Relaxed surfaces of BPt8Ni8 (I4/mmm)

Miller indices refer to the conventional cell with roughly a = 7.7 Å, c = 7.3 Å. A slab's termination, or an adsorbate's site, needn't be the most stable one. Unless it was free, the lattice is the bulk crystal's, which may come from another functional.

A (111) slab (4 B, 32 Ni and 32 Pt atoms, net moment 31.9 μB), relaxed in RPBE with the first 34 atoms held:
68
Lattice="10.8075 0 0 5.0762 9.5412 0 0 0 22.0777" pbc="T T F"
B 0.028 0.017 5.968
Pt 5.392 1.538 6.909
Pt 3.89 4.038 6.909
Ni 6.768 4.066 6.915
Ni 8.118 1.634 7.043
Pt 10.795 1.718 6.966
Pt 9.341 4.013 6.996
Ni 12.097 4.038 7.018
Ni 5.255 6.399 7.043
Pt 7.93 6.361 6.996
Ni 10.665 6.406 7.017
Pt 13.316 6.373 7
Pt 6.587 8.723 6.966
Ni 14.544 8.737 7.014
Ni 9.247 8.782 7.018
Pt 11.881 8.763 7
Ni 2.73 1.64 7.058
B 5.404 3.246 8.085
Pt 10.808 4.788 9.142
Pt 9.303 7.292 9.142
Ni 12.158 7.303 9.125
Ni 0.164 0.098 9.197
Pt 2.866 0.102 9.199
Ni 5.568 0.098 9.197
Pt 8.269 0.095 9.195
Pt 1.436 2.482 9.199
Ni 9.538 2.484 9.197
Ni 2.702 4.869 9.197
Ni 8.106 4.869 9.197
Pt 3.968 7.256 9.195
Ni 6.673 7.254 9.197
Ni 4.053 2.435 9.268
Pt 6.908 2.446 9.252
Pt 5.404 4.95 9.252
B 10.805 6.49 10.291
Ni 1.658 0.996 11.355
Pt 4.29 0.959 11.402
Ni 6.994 0.968 11.424
Pt 9.651 0.978 11.357
Pt 2.861 3.337 11.402
Ni 5.564 3.342 11.406
Pt 8.263 3.344 11.406
Ni 10.97 3.318 11.41
Ni 4.14 5.72 11.424
Pt 6.833 5.724 11.406
Pt 12.303 5.681 11.441
Pt 5.396 8.061 11.357
Ni 8.082 8.127 11.41
Ni 13.509 8.115 11.402
Pt 10.794 8.194 11.441
Ni 9.447 5.675 11.453
B 0.335 0.201 12.637
Ni 6.976 4.191 13.541
Ni 3.042 1.827 13.562
Pt 5.75 1.84 13.569
Ni 8.386 1.826 13.561
Pt 4.326 4.212 13.569
Pt 9.713 4.222 13.589
Ni 12.408 4.205 13.574
Ni 5.551 6.546 13.561
Pt 8.289 6.592 13.589
Ni 10.949 6.577 13.564
Pt 13.69 6.585 13.587
Ni 9.54 8.979 13.574
Pt 12.243 8.993 13.587
Pt 11.156 1.933 13.729
Pt 6.947 8.941 13.729
Ni 14.807 8.894 13.694

A (111) slab (4 B, 32 Ni and 32 Pt atoms, net moment 32 μB), relaxed in RPBE with the first 34 atoms held:
68
Lattice="10.8075 0 0 5.0762 9.5412 0 0 0 22.0777" pbc="T T F"
Pt 11.164 1.929 5.858
Ni 14.826 8.906 5.879
Pt 6.947 8.95 5.858
Ni 3.05 1.832 6.001
Pt 5.76 1.844 5.998
Ni 8.393 1.834 5.997
Pt 4.334 4.219 5.998
Ni 6.983 4.195 6.021
Pt 9.721 4.222 5.963
Ni 12.417 4.206 5.982
Ni 5.561 6.548 5.997
Pt 8.293 6.599 5.963
Ni 10.957 6.582 5.98
Pt 13.707 6.594 5.966
Ni 9.545 8.987 5.982
Pt 12.259 9.003 5.966
B 0.337 0.203 6.971
Ni 9.457 5.681 8.085
Pt 12.312 5.692 8.101
Pt 10.808 8.196 8.101
Ni 1.678 1.008 8.228
Pt 4.296 0.961 8.158
Ni 7 0.959 8.156
Pt 9.631 0.997 8.211
Pt 2.866 3.341 8.158
Ni 5.568 3.344 8.156
Pt 8.269 3.348 8.154
Ni 10.971 3.344 8.156
Ni 4.135 5.73 8.156
Pt 6.839 5.728 8.154
Pt 5.404 8.034 8.211
Ni 8.106 8.115 8.156
Ni 13.509 8.115 8.156
B 10.808 6.492 9.268
Ni 4.07 2.445 10.315
Pt 6.89 2.464 10.314
Pt 5.412 4.926 10.314
Ni 0.172 0.104 10.383
Pt 2.858 0.105 10.364
Ni 5.566 0.126 10.373
Pt 8.285 0.109 10.369
Pt 1.435 2.474 10.364
Ni 9.534 2.478 10.375
Pt 10.819 4.784 10.402
Ni 2.726 4.854 10.373
Ni 8.106 4.869 10.357
Pt 3.987 7.263 10.369
Ni 6.665 7.253 10.375
Pt 9.305 7.305 10.402
Ni 12.175 7.313 10.409
B 5.397 3.242 11.59
Ni 2.736 1.644 12.51
Ni 8.12 1.646 12.518
Ni 12.095 4.046 12.539
Ni 5.267 6.396 12.518
Ni 10.672 6.411 12.524
Ni 9.252 8.777 12.539
Pt 10.8 1.722 12.606
Pt 9.359 4.024 12.558
Pt 7.948 6.372 12.558
Pt 13.319 6.385 12.55
Pt 6.592 8.725 12.606
Ni 14.553 8.742 12.551
Pt 11.893 8.76 12.55
Pt 5.398 1.52 12.699
Pt 3.877 4.052 12.699
Ni 6.796 4.082 12.668
B 0.035 0.021 13.603

A (111) slab with H2O added as an adsorbate (4 B, 2 H, 32 Ni, 1 O and 32 Pt atoms, net moment 31.6 μB), relaxed in RPBE with the first 34 atoms held:
71
Lattice="10.8075 0 0 5.0762 9.5412 0 0 0 22.0777" pbc="T T F"
Pt 11.164 1.929 5.858
Ni 14.826 8.906 5.879
Pt 6.947 8.95 5.858
Ni 3.05 1.832 6.001
Pt 5.76 1.844 5.998
Ni 8.393 1.834 5.997
Pt 4.334 4.219 5.998
Ni 6.983 4.195 6.021
Pt 9.721 4.222 5.963
Ni 12.417 4.206 5.982
Ni 5.561 6.548 5.997
Pt 8.293 6.599 5.963
Ni 10.957 6.582 5.98
Pt 13.707 6.594 5.966
Ni 9.545 8.987 5.982
Pt 12.259 9.003 5.966
B 0.337 0.203 6.971
Ni 9.457 5.681 8.085
Pt 12.312 5.692 8.101
Pt 10.808 8.196 8.101
Ni 1.678 1.008 8.228
Pt 4.296 0.961 8.158
Ni 7 0.959 8.156
Pt 9.631 0.997 8.211
Pt 2.866 3.341 8.158
Ni 5.568 3.344 8.156
Pt 8.269 3.348 8.154
Ni 10.971 3.344 8.156
Ni 4.135 5.73 8.156
Pt 6.839 5.728 8.154
Pt 5.404 8.034 8.211
Ni 8.106 8.115 8.156
Ni 13.509 8.115 8.156
B 10.808 6.492 9.268
Ni 4.06 2.439 10.32
Pt 6.881 2.463 10.314
Pt 5.406 4.918 10.314
Ni 0.166 0.1 10.375
Pt 2.848 0.099 10.365
Ni 5.558 0.122 10.378
Pt 8.272 0.106 10.357
Pt 1.425 2.467 10.365
Ni 9.527 2.474 10.375
Ni 2.718 4.849 10.378
Pt 10.813 4.781 10.398
Ni 8.102 4.867 10.359
Ni 6.659 7.249 10.374
Pt 3.979 7.253 10.357
Pt 9.3 7.301 10.398
Ni 12.17 7.311 10.415
B 5.387 3.236 11.596
Ni 2.719 1.633 12.51
Ni 8.123 1.633 12.511
Ni 12.083 4.023 12.531
Ni 5.257 6.403 12.511
Ni 10.67 6.409 12.517
Ni 9.227 8.777 12.531
Ni 14.588 8.764 12.516
Pt 10.78 1.677 12.632
Pt 9.361 4.006 12.556
Pt 7.934 6.383 12.556
Pt 13.326 6.392 12.557
Pt 6.545 8.729 12.631
Pt 11.902 8.762 12.558
Pt 5.39 1.513 12.703
Pt 3.867 4.048 12.703
Ni 6.797 4.083 12.659
B 0.018 0.009 13.766
O 15.701 9.413 15.367
H 9.718 0.191 15.574
H 4.922 8.454 15.58

A (111) slab with H2O added as an adsorbate (4 B, 2 H, 32 Ni, 1 O and 32 Pt atoms, net moment 30.9 μB), relaxed in RPBE with the first 34 atoms held:
71
Lattice="10.8075 0 0 5.0762 9.5412 0 0 0 22.0777" pbc="T T F"
Pt 11.164 1.929 5.858
Ni 14.826 8.906 5.879
Pt 6.947 8.95 5.858
Ni 3.05 1.832 6.001
Pt 5.76 1.844 5.998
Ni 8.393 1.834 5.997
Pt 4.334 4.219 5.998
Ni 6.983 4.195 6.021
Pt 9.721 4.222 5.963
Ni 12.417 4.206 5.982
Ni 5.561 6.548 5.997
Pt 8.293 6.599 5.963
Ni 10.957 6.582 5.98
Pt 13.707 6.594 5.966
Ni 9.545 8.987 5.982
Pt 12.259 9.003 5.966
B 0.337 0.203 6.971
Ni 9.457 5.681 8.085
Pt 12.312 5.692 8.101
Pt 10.808 8.196 8.101
Ni 1.678 1.008 8.228
Pt 4.296 0.961 8.158
Ni 7 0.959 8.156
Pt 9.631 0.997 8.211
Pt 2.866 3.341 8.158
Ni 5.568 3.344 8.156
Pt 8.269 3.348 8.154
Ni 10.971 3.344 8.156
Ni 4.135 5.73 8.156
Pt 6.839 5.728 8.154
Pt 5.404 8.034 8.211
Ni 8.106 8.115 8.156
Ni 13.509 8.115 8.156
B 10.808 6.492 9.268
Ni 0.258 0.158 10.225
Ni 4.051 2.444 10.307
Pt 6.874 2.442 10.324
Ni 9.513 2.511 10.339
Pt 5.388 4.908 10.31
Ni 6.686 7.218 10.343
Pt 2.879 0.103 10.358
Ni 5.576 0.12 10.351
Pt 1.428 2.501 10.364
Pt 10.793 4.789 10.409
Ni 2.703 4.872 10.369
Ni 8.076 4.855 10.356
Pt 9.306 7.292 10.419
Ni 12.168 7.317 10.413
Pt 8.344 0.108 10.536
Pt 3.996 7.276 10.45
B 5.368 3.229 11.594
B 15.196 8.956 11.779
Pt 10.601 1.502 12.5
Ni 2.541 1.557 12.533
Pt 9.277 3.938 12.54
Ni 11.974 3.958 12.546
Pt 7.842 6.344 12.546
Pt 6.355 8.667 12.522
Ni 7.927 1.672 12.623
Ni 5.206 6.27 12.559
Ni 10.558 6.312 12.559
Pt 13.208 6.347 12.584
Ni 9.054 8.74 12.553
Pt 11.636 8.674 12.561
Pt 5.219 1.48 12.672
Pt 3.763 3.988 12.665
Ni 6.706 4.043 12.735
Ni 14.052 8.913 13.284
O 14.448 8.514 15.348
H 14.334 7.551 15.448
H 15.405 8.665 15.459

A (111) slab with NH3 added as an adsorbate (4 B, 3 H, 1 N, 32 Ni and 32 Pt atoms, net moment 31.6 μB), relaxed in RPBE with the first 34 atoms held:
72
Lattice="10.8075 0 0 5.0762 9.5412 0 0 0 22.0777" pbc="T T F"
Pt 11.164 1.929 5.858
Ni 14.826 8.906 5.879
Pt 6.947 8.95 5.858
Ni 3.05 1.832 6.001
Pt 5.76 1.844 5.998
Ni 8.393 1.834 5.997
Pt 4.334 4.219 5.998
Ni 6.983 4.195 6.021
Pt 9.721 4.222 5.963
Ni 12.417 4.206 5.982
Ni 5.561 6.548 5.997
Pt 8.293 6.599 5.963
Ni 10.957 6.582 5.98
Pt 13.707 6.594 5.966
Ni 9.545 8.987 5.982
Pt 12.259 9.003 5.966
B 0.337 0.203 6.971
Ni 9.457 5.681 8.085
Pt 12.312 5.692 8.101
Pt 10.808 8.196 8.101
Ni 1.678 1.008 8.228
Pt 4.296 0.961 8.158
Ni 7 0.959 8.156
Pt 9.631 0.997 8.211
Pt 2.866 3.341 8.158
Ni 5.568 3.344 8.156
Pt 8.269 3.348 8.154
Ni 10.971 3.344 8.156
Ni 4.135 5.73 8.156
Pt 6.839 5.728 8.154
Pt 5.404 8.034 8.211
Ni 8.106 8.115 8.156
Ni 13.509 8.115 8.156
B 10.808 6.492 9.268
Ni 4.062 2.44 10.32
Pt 6.881 2.463 10.316
Pt 5.407 4.918 10.316
Ni 0.167 0.1 10.373
Pt 2.85 0.101 10.363
Ni 5.559 0.123 10.379
Pt 8.273 0.105 10.358
Pt 1.428 2.469 10.363
Ni 9.528 2.474 10.375
Ni 2.719 4.85 10.379
Pt 10.815 4.781 10.399
Ni 8.104 4.868 10.361
Pt 3.979 7.253 10.358
Ni 6.659 7.25 10.375
Pt 9.301 7.302 10.399
Ni 12.171 7.31 10.414
B 5.387 3.236 11.598
Ni 2.72 1.634 12.508
Ni 8.127 1.631 12.51
Ni 12.086 4.016 12.529
Ni 5.256 6.41 12.511
Ni 10.67 6.409 12.517
Ni 9.222 8.783 12.529
Ni 14.592 8.763 12.529
Pt 10.785 1.665 12.628
Pt 9.366 4.002 12.558
Pt 7.933 6.389 12.557
Pt 13.326 6.392 12.558
Pt 6.537 8.741 12.63
Pt 11.902 8.762 12.557
Pt 5.39 1.514 12.708
Pt 3.869 4.048 12.708
Ni 6.801 4.086 12.656
B 0 0.001 13.804
N 15.766 9.474 15.406
H 9.822 0.387 15.713
H 4.943 8.496 15.72
H 0.676 0.406 15.855
